Relaxed crystal structures

TlBC4N4 (I41/a), relaxed in r2SCAN:
{"group": "I4_1/a", "origin": 2, "cell": {"a": 7.032, "c": 14.376}, "sites": [["Tl", "4a", 0, 0.25, 0.125], ["B", "4b", 0, 0.25, 0.625], ["C", "16f", 0.1102, 0.1003, 0.6874], ["N", "16f", 0.1929, 0.4898, 0.2692]]}

Li3BN2 (C2/c), relaxed in r2SCAN:
{"group": "I2/a", "cell": {"a": 9.298, "b": 5.052, "c": 4.875, "beta": 104.58}, "sites": [["Li", "4e", 0.25, 0.5566, 0], ["Li", "8f", 0.4941, 0.2488, -0.0002], ["B", "4e", 0.25, 0.0078, 0], ["N", "8f", 0.3762, -0.0076, 0.2049]]}

Li4BN2(N3) (Cmmm), relaxed in r2SCAN:
{"group": "Cmmm", "cell": {"a": 5.286, "b": 8.868, "c": 5.273}, "sites": [["Li", "8m", 0.25, 0.25, 0.218], ["B", "2a", 0, 0, 0], ["N", "4i", 0, 0.1509, 0], ["N", "2c", 0.5, 0, 0.5], ["N", "4j", 0, 0.3679, 0.5]]}

Li7B2N4(N3) (Cm), relaxed in r2SCAN:
{"group": "Cm", "cell": {"a": 5.214, "b": 5.295, "c": 13.099, "beta": 95.71}, "sites": [["Li", "2a", 0.5, 0, 0], ["Li", "4b", 0.3276, 0.246, 0.1246], ["Li", "4b", 0.4126, 0.2507, 0.418], ["Li", "4b", 0.5288, 0.246, 0.7949], ["B", "2a", -0.0557, 0, -0.0595], ["B", "2a", 0.6242, 0, 0.2714], ["N", "2a", 0.1031, 0, 0.0261], ["N", "2a", 0.7849, 0, 0.8521], ["N", "2a", 0.5969, 0, 0.1695], ["N", "2a", 0.6512, 0, 0.375], ["N", "2a", 0.1873, 0, 0.5217], ["N", "2a", 0.2225, 0, 0.6111], ["N", "2a", 0.2575, 0, 0.7015]]}

Ca2BN2(N3) (R-3m), relaxed in PBE:
{"group": "R-3m", "cell": {"a": 3.785, "c": 30.527}, "sites": [["Ca", "6c", 0, 0, 0.2619], ["B", "3a", 0, 0, 0], ["N", "6c", 0, 0, 0.0441], ["N", "3b", 0, 0, 0.5], ["N", "6c", 0, 0, 0.4612]]}
